Relaxed structures: amorphous Ge41As28Se16Te15

A learned potential made each cell by melting and quenching, and DFT then relaxed it at 0 K.

A cell of the glass, with its volume free (28 As, 41 Ge, 16 Se and 15 Te atoms), relaxed in r2SCAN+rVV10:
100
Lattice="13.9123 0 0 0 13.9123 0 0 0 13.9123" pbc="T T T"
Te 5.86 4.406 0.08
Ge 8.246 5.297 0.078
Se 0.154 7.677 0.198
Ge 3.369 12.705 0.171
Se 4.992 10.905 0.353
As 4.315 1.075 0.548
Se 8.035 13.231 0.86
Ge 13.306 0.304 1.082
As 9.22 9.406 1.207
Te 1.251 11.616 1.402
Se 10.933 1.27 1.701
As 0.724 2.404 1.697
Te 12.026 10.555 1.693
Ge 11.469 3.61 1.94
Ge 6.438 11.963 2.013
Ge 9.501 5.038 2.19
Se 11.107 6.92 2.246
Se 5.704 7.758 2.443
Te 2.665 5.331 2.542
Ge 2.982 9.69 2.5
Ge 13.279 5.251 2.675
As 4.21 1.528 2.961
As 8.15 10.554 3.054
Ge 12.361 13.77 3.387
As 1.818 1.48 3.69
Ge 5.081 13.212 3.667
Ge 10.902 11.71 3.833
Ge 4.785 6.089 3.859
Te 0.627 8.742 3.915
As 6.215 4.145 4.097
Te 8.388 1.145 4.207
Ge 6.923 8.822 4.185
Ge 8.397 5.164 4.372
As 3.769 11.256 4.475
Ge 1.995 3.838 4.596
Se 12.313 1.559 5.072
Ge 12.724 10.469 5.128
Te 13.393 4.633 5.356
Se 0.279 12.427 5.448
As 10.672 7.648 5.46
As 6.443 0.006 5.589
As 8.214 7.31 5.682
As 5.544 10.13 5.819
As 8.982 3.202 5.856
As 7.539 11.72 5.997
Ge 3.895 6.647 6.072
Ge 1.899 8.128 6.135
As 6.557 3.531 6.512
As 3.406 4.267 6.537
Ge 2.547 12.209 6.572
Ge 12.892 0.141 6.999
As 11.421 9.439 6.991
Ge 0.338 6.541 7.093
Se 10.654 12.933 7.084
As 10.892 5.967 7.306
Te 1.765 9.99 7.902
As 0.578 2.444 8.14
Ge 7.074 5.371 8.125
Ge 1.585 4.717 8.2
Te 5.266 7.283 8.207
As 12.455 7.562 8.389
Ge 7.325 12.122 8.437
Se 3.69 0.67 8.632
As 10.561 2.697 8.71
As 9.113 6.575 8.903
As 7.202 0.644 9.094
Te 5.067 11.02 9.095
Ge 10.745 12.844 9.459
Te 9.133 10.742 9.831
Ge 2.26 2.065 9.891
Ge 12.75 2.702 9.887
Ge 9.471 0.979 10.021
Se 7.034 3.984 10.129
Ge 9.448 4.447 10.102
As 13.18 12.817 10.138
Te 3.259 4.501 10.254
Ge 4.38 13.158 10.392
Te 12.953 5.229 10.461
Se 1.468 7.718 10.534
Se 6.321 0.278 11.324
As 12.97 0.881 11.73
Se 6.91 8.347 11.688
Ge 3.109 9.069 11.739
Te 12.596 10.684 11.698
As 2.454 12.627 11.808
Ge 7.075 10.942 11.88
Ge 1.512 0.994 11.981
Ge 5.193 6.214 12.001
Ge 1.385 5.904 12.231
Se 10.522 7.82 12.305
Ge 9.851 4.102 12.504
Te 9.274 1.556 12.554
Ge 0.931 9.84 13.032
As 12.111 4.242 13.485
Se 3.523 7.31 13.465
Ge 8.339 7.724 13.493
Ge 8.996 11.322 13.517
Ge 11.383 12.319 13.598
As 2.415 2.48 13.787
Ge 11.888 6.683 13.858

A cell of the glass, with its volume free (28 As, 41 Ge, 16 Se and 15 Te atoms), relaxed in r2SCAN+rVV10:
100
Lattice="13.8645 0 0 0 13.8645 0 0 0 13.8645" pbc="T T T"
Ge 8.081 7.447 0.181
Ge 13.2 13.16 0.616
Ge 0.922 4.444 0.737
Ge 9.365 5.411 0.704
Ge 12.541 3.393 0.836
Ge 4.113 5.123 0.803
Te 1.885 12.078 0.939
Ge 5.528 10.31 1.205
Ge 7.056 0.469 1.48
As 9.139 1.76 1.457
As 4.806 1.476 1.859
As 0.602 6.706 1.865
As 3.472 8.876 1.93
Ge 1.101 9.676 1.893
Se 0.008 1.261 1.981
Se 11.189 8.911 1.953
Se 2.601 3.442 2.053
Te 7.46 8.819 2.275
Se 5.967 5.307 2.429
Se 11.575 12.858 2.719
As 2.967 6.593 2.751
Se 7.826 12.543 2.938
Ge 11.679 4.032 3.081
As 9.541 5.258 3.149
Ge 8.402 3.021 3.41
Ge 5.935 3.164 3.425
Ge 11.126 10.665 3.554
Ge 1.85 12.35 3.648
Se 13.334 5.787 3.828
Ge 4.996 11.317 3.934
As 2.759 9.91 4.062
Te 4.09 0.068 4.177
Ge 13.35 0.192 4.168
Ge 11.373 7.547 4.205
Se 13.08 9.757 4.638
Ge 11.79 2.139 4.761
Ge 1.449 1.998 5.396
Ge 3.147 6.668 5.395
Ge 7.703 12.496 5.387
Ge 9.433 2.384 5.528
Te 9.35 10.435 5.485
Te 5.702 7.317 5.718
Ge 5.537 3.486 5.929
Se 5.802 11.407 6.328
Se 13.174 3.324 6.435
Te 3.004 4.133 6.446
Ge 8.017 0.744 6.689
Ge 13.209 11.021 6.728
Se 1.618 11.803 6.747
Te 9.286 4.618 6.777
Se 11.816 12.976 6.785
Ge 1.532 8.027 6.911
As 5.643 1.314 7.175
Ge 6.697 5.344 7.281
Te 11.528 7.286 7.269
Ge 1.63 0.314 7.369
As 3.482 9.36 7.808
As 11.877 2.394 8.316
Ge 13.219 0.32 8.367
Ge 12.522 9.381 8.432
As 7.002 8.777 8.845
Te 8.961 13.824 8.971
Te 1.156 6.54 9.175
As 5.957 2.555 9.341
As 7.962 6.668 9.304
Ge 3.052 0.163 9.399
Ge 4.733 8.001 9.409
Te 10.577 10.661 9.537
As 3.48 2.573 9.559
Se 4.677 5.617 9.641
Ge 10.453 7.005 9.821
As 2.453 10.355 9.839
As 5.006 12.503 9.774
Ge 0.468 8.885 10.016
As 13.085 3.643 10.082
Ge 6.714 0.39 10.292
As 13.099 13.215 10.603
Ge 10.924 4.656 10.96
Ge 6.718 5.217 11.013
As 1.667 13.109 11.243
As 7.522 10.059 11.306
As 3.476 8.692 11.423
Ge 13.232 1.646 11.546
As 9.772 2.607 11.86
Ge 2.909 2.879 11.958
As 9.121 8.292 11.983
Ge 11.004 9.915 11.995
Se 1.626 4.918 12.348
Te 13.478 9.173 12.497
Te 4.636 12.566 12.462
Ge 5.485 9.394 12.656
As 1.415 1.151 12.781
Se 6.011 6.881 12.916
As 7.097 13.473 12.855
Te 5.216 2.992 13.075
As 11.5 1.631 13.267
Te 11.644 5.799 13.335
Se 10.447 11.848 13.311
As 8.109 11.293 13.493
As 8.308 3.399 13.663

A cell of the glass, with its volume free (28 As, 41 Ge, 16 Se and 15 Te atoms), relaxed in r2SCAN+rVV10:
100
Lattice="14.0072 0 0 0 14.0072 0 0 0 14.0072" pbc="T T T"
Ge 12.351 2.815 0.171
Ge 10.7 0.907 0.359
Te 5.533 9.264 0.403
Se 9.259 5.17 0.459
Ge 6.868 5.324 0.602
Se 11.7 8.317 0.709
Ge 2.57 5.377 0.796
Ge 3.339 10.573 0.942
Te 1.453 8.825 1.667
Ge 1.13 3.543 1.759
Ge 12.958 10.107 1.826
As 6.016 13.127 1.875
As 9.167 0.198 2.034
As 7.968 2.224 2.023
Te 1.676 13.895 2.128
As 12.758 4.2 2.168
As 4.046 6.73 2.342
As 5.725 1.438 2.693
Ge 3.718 12.373 2.65
As 5.89 5.194 2.889
Te 8.392 8.669 3.098
As 2.415 2.031 3.438
As 12.512 2.289 3.732
Se 11.88 7.093 3.67
As 7.18 12.608 4.067
Ge 6.999 6.89 4.361
Te 11.173 11.166 4.41
As 9.142 3.832 4.503
Ge 3.197 6.669 4.72
As 5.677 10.799 4.776
As 1.068 4.874 4.937
Se 1.722 8.628 4.905
Ge 6.161 0.648 5.016
Ge 10.311 8.501 5.039
As 3.486 11.871 5.028
As 0.591 2.394 5.077
Ge 3.726 0.354 5.395
Ge 12.766 5.776 5.412
As 11.413 3.557 5.541
As 8.845 5.937 5.764
As 5.207 7.815 5.834
Se 9.937 0.507 5.921
Ge 8.037 2.027 5.902
Ge 9.099 12.122 5.859
Se 13.841 13.543 5.919
Te 4.74 3.867 5.996
Ge 13.264 11.163 6.326
Ge 6.271 10.984 7.14
Se 12.792 7.607 7.154
Ge 0.968 8.945 7.155
Ge 5.605 5.939 7.334
Ge 1.648 4.583 7.359
Ge 11.542 1.817 7.518
Te 8.075 9.181 7.661
As 3.297 0.699 7.764
Ge 0.885 0.206 7.987
As 7.91 5.64 8.016
Ge 7.981 3.191 8.08
Se 6.793 13.124 8.065
Ge 2.17 6.901 8.217
Se 4.183 10.521 8.291
Ge 3.493 3.122 8.436
Se 13.523 4.197 8.396
Te 11.455 11.05 8.421
Se 10.141 3.213 9.062
As 4.381 6.821 9.343
Se 1.198 12.195 9.305
Ge 13.658 1.892 9.445
Ge 4.63 12.986 9.391
Ge 12.771 8.588 9.512
Te 6.318 2.331 9.946
Ge 5.44 9.167 9.988
Ge 9.886 0.229 10.201
Ge 8.058 9.373 10.336
Ge 13.063 11.967 10.279
Te 0.775 6.503 10.395
Se 1.854 2.101 10.543
Te 10.532 7.666 10.755
Ge 8.681 11.91 10.758
As 12.184 13.989 11.247
Ge 7.072 4.13 11.702
Ge 4.087 6.218 11.773
As 2.369 8.014 11.935
Te 6.432 12.772 11.908
As 13.579 10.222 11.985
Ge 1.036 3.812 12.075
Te 12.13 4.412 12.076
Ge 4.969 10.549 12.14
Ge 9.498 3.93 12.348
Se 9.204 1.38 12.446
As 6.454 6.533 12.411
Ge 11.372 9.334 12.613
As 3.416 4.146 12.823
Se 2.935 11.655 12.868
Te 9.563 11.174 13.269
Ge 11.646 12.892 13.365
Se 0.624 1.994 13.817
As 1.039 7.071 13.791
Te 6.168 2.827 13.887
As 13.661 11.701 13.958

A cell of the glass, with its volume free (28 As, 41 Ge, 16 Se and 15 Te atoms), relaxed in r2SCAN+rVV10:
100
Lattice="13.9252 0 0 0 13.9252 0 0 0 13.9252" pbc="T T T"
Ge 8.19 5.086 0.078
Ge 13.334 6.679 0.064
Ge 4.05 12.772 0.117
Ge 4.151 5.083 0.455
As 2.601 2.963 0.577
Se 8.223 10.866 0.655
Ge 12.652 2.986 0.972
Ge 2.259 9.459 1.074
Te 9.663 7.16 1.257
Te 13.473 9.014 1.361
Te 0.323 1.201 1.821
Te 10.236 2.361 1.778
As 6.241 4.838 1.773
Ge 10.277 10.021 1.839
Se 13.24 5.148 1.875
Te 6.077 8.566 2.07
As 10.837 12.454 2.223
As 6.355 2.432 2.261
As 5.149 12.844 2.29
Ge 3.805 2.337 2.646
Ge 4.831 10.584 3.305
Te 2.837 6.592 3.469
As 3.299 0.068 3.567
As 12.765 13.157 3.551
Ge 11.031 1.018 3.923
Te 2.33 10.172 3.859
Ge 5.841 6.556 4.026
Se 8.913 9.796 3.982
As 8.823 13.77 4.218
Ge 2.978 4.084 4.386
Te 8.526 5.714 4.73
As 5.116 0.33 5.287
Ge 11.92 6.516 5.313
As 6.137 11.018 5.314
As 12.122 11.464 5.361
Ge 9.685 11.68 5.369
Ge 9.787 7.972 5.457
Se 11.547 2.7 5.607
Se 0.895 4.3 5.614
As 13.682 8.346 5.631
Ge 1.525 6.64 5.752
Ge 2.135 12.198 5.941
Se 7.973 1.219 6.052
As 4.729 4.001 6.172
Te 5.895 8.661 6.408
As 4.568 12.299 6.664
Ge 7.368 4.361 6.876
As 12.752 13.293 6.883
Ge 10.018 1.753 7.132
Ge 4.473 1.746 7.23
Ge 8.386 8.785 7.369
Te 1.925 1.162 7.462
Se 8.801 11.148 7.523
As 2.826 7.366 7.752
Se 1.791 10.772 8.018
Ge 4.304 5.434 8.146
Te 11.166 6.63 8.063
Ge 13.413 8.17 8.059
As 10.708 13.594 8.269
Se 6.595 6.01 8.618
Ge 13.621 11.724 8.557
Se 9.201 3.396 8.72
As 13.14 3.031 8.826
As 0.959 6.482 9.067
As 12.272 9.877 9.421
Ge 11.228 4.401 9.506
Ge 8.827 7.507 9.494
As 5.705 2.057 9.574
Ge 12.025 1.008 9.806
Te 7.496 0.106 9.894
Ge 1.723 1.326 10.077
Se 3.574 4.504 10.294
As 4.582 12.389 10.429
Te 13.923 13.301 10.781
Ge 3.971 0.815 10.875
As 0.488 3.417 10.87
Te 3.698 8.812 10.95
Ge 2.432 11.167 10.971
Se 10 11.35 11
Ge 1.249 7.896 11.103
Ge 8.488 9.399 11.234
Ge 13.799 10.018 11.416
Se 10.754 1.465 11.737
As 10.731 4.824 11.89
As 11.975 6.922 11.926
Se 6.989 3.2 12.054
Ge 5.182 4.812 12.125
Ge 12.431 3.099 12.431
Te 6.772 6.893 12.437
As 5.66 11.712 12.53
Ge 7.309 13.613 12.522
Se 1.503 6.311 12.93
As 10.202 8.334 12.895
Ge 9.362 12.355 13.105
Ge 11.983 10.187 13.218
Ge 3.911 1.217 13.295
Se 1.948 11.597 13.727
Ge 6.279 1.631 13.768
Ge 4.342 7.722 13.908
As 11.651 12.698 13.921

A cell of the glass, with its volume free (28 As, 41 Ge, 16 Se and 15 Te atoms), relaxed in r2SCAN+rVV10:
100
Lattice="13.8937 0 0 0 13.8937 0 0 0 13.8937" pbc="T T T"
Te 13.771 10.165 0.033
Se 10.936 3.703 0.206
Ge 2.992 0.581 0.635
Te 13.143 0.578 0.644
As 10.611 11.543 0.745
As 4.641 4.575 0.821
Te 8.265 12.761 0.789
Ge 8.74 4.935 0.982
Te 6.076 6.734 1.415
Ge 2.04 7.63 1.473
Te 0.841 3.646 1.81
Ge 11.461 7.844 1.761
Se 5.158 0.557 1.93
Ge 2.777 5.394 2.115
Se 3.65 9.23 2.222
Ge 6.482 11.384 2.283
Ge 13.74 11.55 2.311
As 11.78 13.038 2.366
Ge 10.129 9.854 2.47
Te 8.559 2.442 2.626
As 7.777 9.189 2.555
As 2.031 12.712 2.674
Ge 13.773 7.83 2.768
As 9.967 6.241 2.859
Ge 4.436 2.01 3.634
As 11.59 4.551 3.685
Ge 2.455 10.508 3.826
Ge 2.009 2.556 3.871
Ge 5.405 6.943 4.012
Ge 6.557 3.302 4.138
As 0.096 9.871 4.129
Se 3.446 5.576 4.389
Ge 13.558 5.88 4.369
As 1.546 0.205 4.706
As 10.859 10.614 4.722
As 6.924 12.179 4.722
As 7.305 5.565 4.847
Ge 7.419 9.764 4.944
Ge 9.5 2.418 5.108
Ge 9.285 12.511 5.093
As 10.955 0.484 5.344
Se 3.87 0.318 5.458
Ge 1.188 4.234 5.573
As 10.328 4.668 5.823
Se 7.324 1.9 5.937
Ge 5.418 8.644 5.885
As 9.562 8.899 5.876
Te 3.686 10.614 6.116
Te 13.421 2.291 6.338
Se 13.04 7.28 6.376
Ge 1.765 7.642 6.964
Te 6.272 5.229 7.21
Ge 3.924 2.207 7.337
As 11.773 3.775 7.647
As 12.545 10.298 7.684
Se 9.043 12.274 7.66
Ge 10.795 0.066 7.805
As 1.826 5.094 7.801
Ge 6.55 7.812 8.041
Ge 10.074 10.075 7.994
Te 13.141 12.805 7.999
Ge 13.372 5.644 8.179
Se 5.811 0.697 8.29
As 8.791 3.585 8.566
As 2.088 1.413 8.943
As 10.079 6.867 9.152
Se 1.696 8.714 9.249
As 2.373 12.872 9.174
Te 6.102 10.888 9.281
Ge 9.963 1.67 9.6
Ge 6.914 2.422 9.692
As 4.949 3.892 9.792
Se 4.708 7.402 9.762
Ge 13.398 9.414 9.829
Ge 4.71 13.01 9.803
As 8.985 8.961 9.915
Ge 12.421 7.12 9.973
As 9.029 5.192 10.648
Ge 3.304 2.409 10.87
Te 12.189 2.184 10.969
Se 8.179 1.03 11.196
Ge 4.481 9.679 11.206
Se 11.233 12.116 11.173
As 5.561 5.731 11.296
Ge 13.507 11.352 11.524
Ge 1.338 13.289 11.482
Te 1.594 4.096 11.793
Ge 11.128 4.514 11.865
Ge 9.854 10.22 11.987
Ge 5.428 13.249 12.128
As 12.838 6.237 12.2
Ge 7.501 11.488 12.262
Se 4.676 1.675 12.731
Ge 3.519 5.588 12.738
Se 2.41 7.712 12.996
Se 6.2 9.617 13.018
Te 8.87 7.146 13.058
Te 3.21 12.062 13.131
Ge 10.862 1.227 13.249
As 11.31 8.019 13.16

A cell of the glass, with its volume free (28 As, 41 Ge, 16 Se and 15 Te atoms), relaxed in r2SCAN+rVV10:
100
Lattice="13.92 0 0 0 13.92 0 0 0 13.92" pbc="T T T"
As 10.908 6.038 0.018
As 2.283 12.706 0.008
As 2.065 7.345 0.287
Te 7.547 7.613 0.644
Se 5.124 4.699 0.82
Ge 7.485 5.003 1.01
Ge 3.774 8.978 1.027
Ge 10.738 2.223 1.224
Ge 1.944 10.606 1.222
Ge 4.214 13.546 1.272
Ge 7.185 1.582 1.358
Se 10.765 9.813 1.494
Se 10.378 13.76 1.565
Ge 0.15 4.975 1.907
Se 3.243 1.685 2.081
As 12.167 6.536 2.119
Ge 12.985 8.914 2.134
Ge 5.28 2.861 2.329
Se 0.186 13.129 2.617
As 8.299 13.742 2.732
As 6.688 10.614 2.852
Ge 5.185 8.668 3.054
As 13.689 2.891 3.182
Ge 4.844 12.179 3.202
As 2.123 5.481 3.3
As 8.006 4.958 3.396
As 0.887 10.965 3.437
As 11.278 3.217 3.476
Ge 1.742 7.907 3.7
Ge 6.713 6.96 4.062
Ge 10.676 5.97 4.291
As 6.385 3.412 4.471
Ge 3.115 11.162 4.591
Ge 12.969 13.647 4.629
Se 5.433 13.884 4.775
Ge 11.036 1.264 4.95
As 3.714 8.807 5.014
As 8.7 0.416 5.125
As 0.864 4.138 5.083
Ge 7.28 10.633 5.251
As 9.415 11.919 5.349
Te 5.016 5.43 5.549
Te 10.369 8.438 5.529
Ge 12.875 5.675 5.594
Te 0.035 8.084 5.809
As 7.767 8.286 5.918
Se 12.618 11.631 5.876
Se 0.962 0.46 6.018
Ge 4.168 12.533 6.428
Se 11.522 2.042 7.153
Se 8.674 5.069 7.231
Ge 0.084 2.513 7.254
As 5.919 11.034 7.296
Te 5.218 1.987 7.411
Ge 0.124 12.572 7.533
Ge 6.364 5.545 7.943
As 9.571 12.082 7.851
As 7.294 13.009 8.038
Se 2.456 5.143 8.217
Te 12.563 5.333 8.338
As 8.673 9.812 8.287
Te 1.962 10.921 8.297
Ge 3.692 0.078 8.411
Ge 0.079 7.672 8.497
Se 4.005 8.598 8.816
Ge 9.951 6.043 9.019
Ge 1.712 1.47 9.169
Se 12.593 9.458 9.248
Se 12.741 13.46 9.288
Ge 5.736 3.599 9.404
Ge 6.14 7.611 9.448
Ge 10.4 8.512 9.434
Ge 2.314 7.111 9.583
Ge 3.233 3.4 9.709
Te 9.292 1.497 10.063
Ge 7.133 12.367 10.397
As 7.487 9.878 10.499
Ge 4.787 13.165 10.592
Ge 1.396 10.432 10.935
Se 8.878 5.417 11.021
Ge 10.652 11.955 10.961
Ge 0.187 12.676 11.121
Ge 7.542 3.18 11.209
Se 1.498 0.765 11.474
Te 5.454 6.179 11.606
As 9.728 9.598 11.591
As 8.789 13.532 11.821
Ge 2.893 6.584 11.966
As 3.427 11.601 12.044
Te 5.203 1.393 12.05
Te 12.795 6.315 12.154
Te 2.379 4.019 12.333
Te 5.223 9.931 12.997
Te 12.374 12.309 13.014
Te 12.725 1.949 13.39
Ge 13.893 4.293 13.409
Ge 9.933 8.316 13.797
As 0.388 9.161 13.835
As 6.267 13.738 13.843
As 8.646 3.019 13.872
